Relaxed point defects in ZrO2 (Pca21)

Each is one defect in a periodic cell, named by the atoms that it adds and removes. Nearby atoms may have rearranged, and its site needn't be the most stable one. Unless it was free, the lattice is the bulk crystal's, which may come from another functional.

One interstitial Be atom (BeO64Zr32, charge +2), loosely relaxed in HSE06:
97
Lattice="10.5737 0 0 5.2868 -10.1458 0 5.2868 0 -10.1966" pbc="T T T"
Zr 10.714 -8.967 -10.151
Zr 18.7 -6.231 -10.179
Zr 16.056 -3.889 -10.195
Zr 10.713 -3.849 -10.186
Be 13.983 -8.295 -9.848
O 14.512 -9.687 -9.074
O 19.912 -9.972 -8.918
O 11.972 -5.204 -8.895
O 17.299 -5.242 -8.921
O 9.347 -4.864 -8.912
O 14.627 -4.899 -8.936
O 6.68 -0.195 -8.894
O 11.987 -0.201 -8.923
O 13.843 -7.323 -8.505
O 16.618 -7.949 -8.396
O 8.643 -7.265 -8.38
O 6.009 -2.878 -8.389
O 11.268 -2.848 -8.36
O 13.934 -2.206 -8.383
O 8.644 -2.107 -8.401
O 11.23 -7.965 -8.31
Zr 15.703 -6.278 -7.671
Zr 18.349 -8.952 -7.615
Zr 10.381 -6.252 -7.619
Zr 7.763 -3.864 -7.65
Zr 13.034 -3.853 -7.606
Zr 5.108 -1.197 -7.643
Zr 10.389 -1.178 -7.638
Zr 12.947 -8.983 -7.539
O 9.128 -9.976 -6.361
O 14.403 -9.996 -6.403
O 6.481 -5.262 -6.392
O 11.772 -5.254 -6.353
O 9.118 -4.896 -6.364
O 14.42 -4.915 -6.39
O 11.763 -0.171 -6.369
O 6.462 -0.182 -6.345
O 15.112 -7.309 -5.91
O 9.857 -2.211 -5.865
O 7.208 -7.95 -5.81
O 12.472 -7.95 -5.783
O 9.838 -7.268 -5.804
O 7.206 -2.88 -5.843
O 12.492 -2.883 -5.817
O 4.554 -2.219 -5.842
Zr 10.707 -8.956 -5.066
Zr 16.025 -8.949 -5.096
Zr 8.084 -6.255 -5.085
Zr 13.381 -6.246 -5.098
Zr 5.441 -3.9 -5.113
Zr 10.72 -3.893 -5.091
Zr 8.09 -1.209 -5.098
Zr 13.376 -1.197 -5.095
O 9.342 -9.972 -3.828
O 14.658 -9.978 -3.84
O 6.707 -5.254 -3.826
O 11.983 -5.285 -3.805
O 9.359 -4.91 -3.821
O 14.631 -4.897 -3.836
O 6.718 -0.184 -3.834
O 12.006 -0.188 -3.82
O 13.965 -7.288 -3.317
O 6.015 -2.88 -3.289
O 11.294 -2.883 -3.287
O 3.37 -2.209 -3.282
O 8.664 -2.203 -3.297
O 6.028 -7.95 -3.249
O 11.28 -7.982 -3.217
O 8.655 -7.27 -3.23
Zr 7.792 -8.99 -2.576
Zr 13.107 -8.989 -2.6
Zr 5.115 -6.259 -2.558
Zr 10.421 -6.265 -2.558
Zr 7.762 -3.872 -2.58
Zr 13.045 -3.893 -2.559
Zr 5.121 -1.194 -2.565
Zr 10.435 -1.18 -2.549
O 9.179 -9.975 -1.317
O 14.467 -9.963 -1.28
O 6.503 -5.255 -1.275
O 11.787 -5.289 -1.256
O 3.862 -4.882 -1.274
O 9.182 -4.894 -1.297
O 6.604 -0.255 -1.307
O 1.234 -0.147 -1.267
O 12.571 -7.948 -0.766
O 1.932 -2.873 -0.75
O 4.639 -7.253 -0.718
O 7.242 -2.931 -0.71
O 4.584 -2.164 -0.717
O 9.877 -2.2 -0.739
O 7.371 -8.015 -0.521
O 9.781 -7.404 -0.541
Zr 11.003 -9.022 -0.048
Zr 8.025 -6.012 -0.009
Zr 2.788 -1.173 -0.028
Zr 8.142 -1.23 -0.015

One interstitial Be atom (BeO64Zr32, charge +1, atomic moments summing to 0.7 μB), loosely relaxed in HSE06:
97
Lattice="10.5737 0 0 5.2868 -10.1458 0 5.2868 0 -10.1966" pbc="T T T"
Zr 18.661 -6.309 -10.192
O 14.657 -9.966 -8.953
O 20.076 -9.95 -9.004
O 6.773 -0.176 -8.968
O 12.001 -5.287 -8.91
O 17.319 -5.254 -8.924
O 9.357 -4.962 -8.917
O 14.641 -4.87 -8.931
O 11.942 -0.19 -8.918
O 16.533 -7.811 -8.545
O 13.868 -7.256 -8.382
O 6.019 -2.894 -8.411
O 11.291 -2.915 -8.37
O 8.671 -2.229 -8.423
O 13.938 -2.144 -8.363
O 11.14 -8.076 -8.238
O 8.719 -7.462 -8.244
Be 9.721 -8.722 -7.951
Zr 13.102 -8.995 -7.655
Zr 7.773 -3.906 -7.661
Zr 13.064 -3.865 -7.654
Zr 5.195 -1.228 -7.677
Zr 10.388 -1.217 -7.663
Zr 10.45 -6.158 -7.593
Zr 15.654 -6.204 -7.641
Zr 17.899 -8.921 -7.488
O 9.289 -9.674 -6.6
O 14.441 -10.005 -6.4
O 6.511 -5.262 -6.377
O 11.826 -5.232 -6.368
O 9.172 -4.877 -6.391
O 14.45 -4.848 -6.37
O 6.546 -0.199 -6.395
O 11.844 -0.339 -6.3
O 15.14 -7.245 -5.859
O 7.202 -2.883 -5.868
O 4.591 -2.117 -5.852
O 12.543 -7.959 -5.832
O 9.934 -7.177 -5.756
O 12.543 -2.909 -5.802
O 9.854 -2.225 -5.841
O 7.222 -7.955 -5.654
Zr 16.011 -8.971 -5.09
Zr 10.789 -8.929 -5.118
Zr 13.413 -6.26 -5.095
Zr 8.133 -6.232 -5.072
Zr 5.466 -3.881 -5.099
Zr 10.765 -3.876 -5.08
Zr 8.096 -1.205 -5.11
Zr 13.4 -1.202 -5.104
O 9.363 -9.973 -3.914
O 14.627 -10.004 -3.845
O 12.025 -5.264 -3.816
O 6.724 -5.245 -3.82
O 9.37 -4.885 -3.824
O 14.669 -4.897 -3.817
O 6.717 -0.186 -3.846
O 12.014 -0.192 -3.827
O 11.304 -7.967 -3.272
O 8.657 -7.255 -3.269
O 13.956 -7.286 -3.3
O 6.023 -2.87 -3.305
O 11.305 -2.899 -3.274
O 3.37 -2.208 -3.309
O 8.656 -2.222 -3.295
O 5.99 -7.982 -3.191
Zr 7.789 -8.963 -2.606
Zr 13.069 -8.979 -2.579
Zr 10.427 -6.265 -2.562
Zr 5.139 -1.185 -2.593
Zr 10.411 -1.211 -2.584
Zr 5.13 -6.268 -2.538
Zr 7.778 -3.89 -2.542
Zr 13.079 -3.908 -2.549
O 9.173 -9.975 -1.33
O 14.469 -9.979 -1.31
O 6.512 -5.254 -1.266
O 11.812 -5.288 -1.269
O 3.852 -4.933 -1.259
O 9.169 -4.888 -1.282
O 1.27 -0.234 -1.33
O 6.531 -0.209 -1.296
O 12.529 -7.981 -0.759
O 9.854 -7.277 -0.766
O 4.59 -2.224 -0.775
O 7.245 -7.971 -0.716
O 4.583 -7.287 -0.703
O 1.943 -2.895 -0.746
O 7.23 -2.88 -0.707
O 9.865 -2.198 -0.734
Zr 5.52 -9.017 -0.168
Zr 10.734 -8.975 -0.07
Zr 8.116 -6.258 -0.018
Zr 5.455 -3.902 -0.002
Zr 10.763 -3.898 -0.036
Zr 2.843 -1.199 -0.04
Zr 8.107 -1.182 0

One interstitial Be atom (BeO64Zr32), loosely relaxed in HSE06:
97
Lattice="10.5737 0 0 5.2868 -10.1458 0 5.2868 0 -10.1966" pbc="T T T"
Zr 13.38 -6.293 -10.168
Zr 16.045 -3.886 -10.182
O 14.653 -10.006 -8.957
O 6.695 -0.17 -8.992
O 20.007 -9.777 -8.899
O 17.321 -5.294 -8.914
O 12.044 -5.193 -8.898
O 9.362 -4.944 -8.937
O 14.667 -4.888 -8.911
O 11.995 -0.205 -8.933
O 11.289 -7.786 -8.68
O 16.591 -7.935 -8.394
O 13.916 -7.294 -8.388
O 6.017 -2.872 -8.381
O 11.291 -2.877 -8.377
O 8.65 -2.225 -8.4
O 13.952 -2.121 -8.41
O 8.855 -7.446 -8.167
Be 10.116 -8.594 -8.002
Zr 13.101 -3.822 -7.651
Zr 10.368 -1.191 -7.659
Zr 12.9 -8.986 -7.596
Zr 18.164 -9.009 -7.587
Zr 15.661 -6.263 -7.639
Zr 10.458 -6.087 -7.602
Zr 7.726 -3.877 -7.641
Zr 5.163 -1.091 -7.615
O 9.06 -10.029 -6.359
O 14.427 -9.959 -6.38
O 6.502 -5.287 -6.38
O 9.18 -4.854 -6.391
O 14.431 -4.896 -6.374
O 11.728 -0.187 -6.376
O 11.824 -5.215 -6.348
O 6.637 -0.424 -6.279
O 12.495 -7.943 -5.852
O 7.181 -7.967 -5.795
O 15.138 -7.265 -5.83
O 9.896 -7.182 -5.777
O 7.258 -2.973 -5.788
O 12.501 -2.874 -5.847
O 4.579 -2.227 -5.836
O 9.869 -2.202 -5.827
Zr 10.745 -8.998 -5.237
Zr 15.97 -8.973 -5.086
Zr 8.125 -6.267 -5.116
Zr 13.392 -6.256 -5.089
Zr 5.47 -3.894 -5.102
Zr 10.744 -3.878 -5.076
Zr 8.121 -1.219 -5.08
Zr 13.379 -1.228 -5.078
O 9.364 -9.983 -3.855
O 11.992 -0.199 -3.864
O 14.636 -9.997 -3.817
O 6.724 -5.29 -3.812
O 12.017 -5.25 -3.813
O 9.364 -4.896 -3.821
O 14.655 -4.904 -3.823
O 6.72 -0.184 -3.805
O 5.98 -7.998 -3.253
O 11.316 -7.931 -3.283
O 8.653 -7.276 -3.312
O 13.949 -7.29 -3.319
O 6.018 -2.892 -3.281
O 11.314 -2.885 -3.29
O 3.376 -2.212 -3.276
O 8.668 -2.24 -3.251
Zr 7.812 -8.989 -2.639
Zr 13.023 -8.955 -2.566
Zr 5.134 -6.268 -2.568
Zr 10.414 -6.285 -2.557
Zr 5.149 -1.179 -2.582
Zr 10.407 -1.219 -2.571
Zr 7.771 -3.929 -2.548
Zr 13.07 -3.899 -2.543
O 1.277 -0.235 -1.352
O 9.165 -9.969 -1.305
O 14.457 -9.986 -1.288
O 6.485 -5.254 -1.253
O 11.806 -5.279 -1.263
O 3.853 -4.911 -1.275
O 9.136 -4.91 -1.256
O 6.509 -0.183 -1.275
O 7.248 -7.952 -0.847
O 4.529 -7.29 -0.798
O 4.588 -2.207 -0.751
O 12.511 -7.959 -0.71
O 9.864 -7.283 -0.736
O 1.945 -2.9 -0.732
O 7.227 -2.864 -0.732
O 9.881 -2.2 -0.729
Zr 5.528 -8.966 -0.235
Zr 10.718 -8.985 -0.016
Zr 13.38 -6.26 -0.035
Zr 5.463 -3.872 0
Zr 2.832 -1.192 -0.02
Zr 8.104 -1.203 -0.025

One interstitial Be atom (BeO64Zr32, charge -1, atomic moments summing to 0.7 μB), loosely relaxed in HSE06:
97
Lattice="10.5737 0 0 5.2868 -10.1458 0 5.2868 0 -10.1966" pbc="T T T"
Zr 13.357 -6.295 -10.166
Zr 18.662 -6.265 -10.193
Zr 10.728 -3.901 -10.177
Zr 16.03 -3.894 -10.182
O 14.68 -10.015 -8.953
O 6.721 -0.194 -8.999
O 17.27 -5.256 -8.935
O 12.035 -5.198 -8.917
O 9.346 -4.885 -8.927
O 14.646 -4.889 -8.911
O 12.061 -0.161 -8.934
O 20.05 -9.704 -8.827
O 11.323 -7.811 -8.732
O 16.556 -7.956 -8.377
O 13.915 -7.296 -8.385
O 8.575 -7.202 -8.36
O 6.03 -2.874 -8.379
O 11.318 -2.842 -8.401
O 8.657 -2.214 -8.384
O 13.97 -2.132 -8.412
Be 10.389 -8.739 -7.911
Zr 15.667 -6.268 -7.652
Zr 7.756 -3.897 -7.653
Zr 13.073 -3.857 -7.666
Zr 10.411 -1.177 -7.652
Zr 12.955 -9.015 -7.604
Zr 18.281 -8.93 -7.609
Zr 10.384 -6.249 -7.566
Zr 5.185 -1.141 -7.6
O 14.451 -9.963 -6.376
O 6.496 -5.289 -6.384
O 11.817 -5.248 -6.359
O 9.159 -4.86 -6.362
O 14.428 -4.898 -6.38
O 11.762 -0.17 -6.39
O 9.089 -10.05 -6.349
O 6.662 -0.446 -6.279
O 12.499 -7.952 -5.859
O 12.497 -2.884 -5.86
O 7.217 -7.962 -5.799
O 15.145 -7.266 -5.833
O 7.265 -2.982 -5.78
O 4.583 -2.239 -5.83
O 9.883 -2.205 -5.829
O 9.857 -7.154 -5.651
Zr 10.748 -8.993 -5.241
Zr 15.996 -8.976 -5.106
Zr 13.384 -6.254 -5.109
Zr 8.097 -6.24 -5.082
Zr 5.47 -3.901 -5.106
Zr 10.74 -3.914 -5.103
Zr 8.134 -1.232 -5.078
Zr 13.371 -1.23 -5.089
O 9.364 -9.975 -3.854
O 11.997 -0.2 -3.871
O 14.65 -9.996 -3.817
O 6.702 -5.276 -3.802
O 12.009 -5.255 -3.822
O 9.351 -4.875 -3.798
O 14.643 -4.902 -3.83
O 6.721 -0.177 -3.81
O 5.981 -7.989 -3.278
O 11.304 -7.935 -3.284
O 8.624 -7.251 -3.259
O 13.936 -7.291 -3.331
O 6.01 -2.884 -3.284
O 11.309 -2.881 -3.307
O 3.366 -2.209 -3.277
O 8.655 -2.23 -3.239
Zr 7.809 -8.989 -2.636
Zr 13.022 -8.952 -2.564
Zr 5.114 -6.271 -2.572
Zr 10.402 -6.286 -2.553
Zr 5.143 -1.176 -2.58
Zr 10.408 -1.226 -2.572
Zr 7.759 -3.921 -2.536
Zr 13.057 -3.902 -2.544
O 1.269 -0.231 -1.36
O 9.16 -9.969 -1.301
O 14.441 -9.989 -1.264
O 6.47 -5.257 -1.258
O 11.773 -5.253 -1.28
O 3.847 -4.908 -1.278
O 6.501 -0.189 -1.274
O 9.113 -4.911 -1.245
O 7.242 -7.954 -0.862
O 4.527 -7.302 -0.826
O 4.591 -2.214 -0.753
O 12.491 -7.949 -0.741
O 9.863 -7.277 -0.721
O 1.939 -2.893 -0.737
O 7.225 -2.867 -0.735
O 9.882 -2.196 -0.731
Zr 5.519 -8.965 -0.234
Zr 10.737 -8.972 -0.005
Zr 2.844 -1.204 -0.02
Zr 8.09 -1.224 -0.017

One interstitial Be atom (BeO64Zr32, charge -2), loosely relaxed in HSE06:
97
Lattice="10.5737 0 0 5.2868 -10.1458 0 5.2868 0 -10.1966" pbc="T T T"
Zr 16.042 -8.963 -10.188
Zr 13.355 -6.301 -10.162
Zr 10.726 -3.91 -10.166
Zr 16.023 -3.891 -10.183
Zr 13.384 -1.214 -10.195
O 14.692 -10.023 -8.962
O 17.248 -5.243 -8.954
O 6.738 -0.227 -9.032
O 12.043 -5.195 -8.937
O 9.339 -4.863 -8.934
O 14.645 -4.892 -8.912
O 12.08 -0.153 -8.934
O 20.051 -9.717 -8.832
O 11.319 -7.834 -8.709
O 16.559 -7.959 -8.368
O 13.913 -7.3 -8.384
O 8.489 -7.1 -8.387
O 6.048 -2.879 -8.394
O 11.328 -2.837 -8.402
O 8.671 -2.214 -8.387
O 13.98 -2.15 -8.417
Be 10.389 -8.777 -7.849
Zr 15.668 -6.282 -7.664
Zr 7.763 -3.901 -7.669
Zr 13.067 -3.875 -7.676
Zr 10.435 -1.161 -7.656
Zr 12.927 -9.048 -7.616
Zr 18.377 -8.888 -7.599
Zr 5.203 -1.14 -7.604
Zr 10.319 -6.36 -7.519
O 14.476 -9.965 -6.383
O 6.492 -5.297 -6.387
O 11.81 -5.261 -6.385
O 9.139 -4.872 -6.363
O 14.423 -4.909 -6.385
O 11.792 -0.17 -6.39
O 9.118 -10.098 -6.344
O 6.698 -0.476 -6.29
O 12.475 -7.957 -5.874
O 12.497 -2.9 -5.86
O 7.275 -7.961 -5.77
O 15.153 -7.271 -5.828
O 7.273 -2.997 -5.775
O 4.583 -2.259 -5.823
O 9.893 -2.215 -5.836
O 9.91 -7.052 -5.493
Zr 10.701 -8.962 -5.269
Zr 16.016 -8.983 -5.121
Zr 13.374 -6.262 -5.127
Zr 5.47 -3.904 -5.111
Zr 10.736 -3.94 -5.124
Zr 8.148 -1.235 -5.086
Zr 13.368 -1.243 -5.094
Zr 8.081 -6.213 -5.049
O 9.348 -9.959 -3.857
O 11.993 -0.203 -3.874
O 14.654 -9.988 -3.827
O 6.688 -5.265 -3.792
O 12.001 -5.258 -3.837
O 14.633 -4.903 -3.84
O 9.331 -4.839 -3.784
O 6.713 -0.176 -3.824
O 5.977 -7.984 -3.287
O 11.292 -7.946 -3.255
O 13.921 -7.287 -3.335
O 6.006 -2.877 -3.285
O 11.304 -2.879 -3.322
O 3.364 -2.202 -3.275
O 8.594 -7.224 -3.207
O 8.645 -2.211 -3.229
Zr 7.798 -8.99 -2.631
Zr 13.012 -8.957 -2.572
Zr 5.102 -6.273 -2.572
Zr 10.389 -6.288 -2.565
Zr 13.048 -3.899 -2.559
Zr 5.146 -1.162 -2.588
Zr 10.408 -1.223 -2.576
Zr 7.754 -3.904 -2.52
O 1.264 -0.223 -1.369
O 9.161 -9.968 -1.307
O 14.439 -9.984 -1.265
O 6.461 -5.255 -1.263
O 11.762 -5.242 -1.298
O 3.844 -4.9 -1.294
O 6.502 -0.185 -1.279
O 9.106 -4.91 -1.239
O 7.237 -7.959 -0.851
O 4.532 -7.301 -0.824
O 1.943 -2.894 -0.752
O 4.606 -2.217 -0.76
O 12.499 -7.947 -0.743
O 9.874 -7.271 -0.711
O 7.235 -2.861 -0.728
O 9.89 -2.194 -0.742
Zr 5.514 -8.973 -0.214
Zr 13.363 -6.243 -0.014
Zr 2.86 -1.213 -0.032
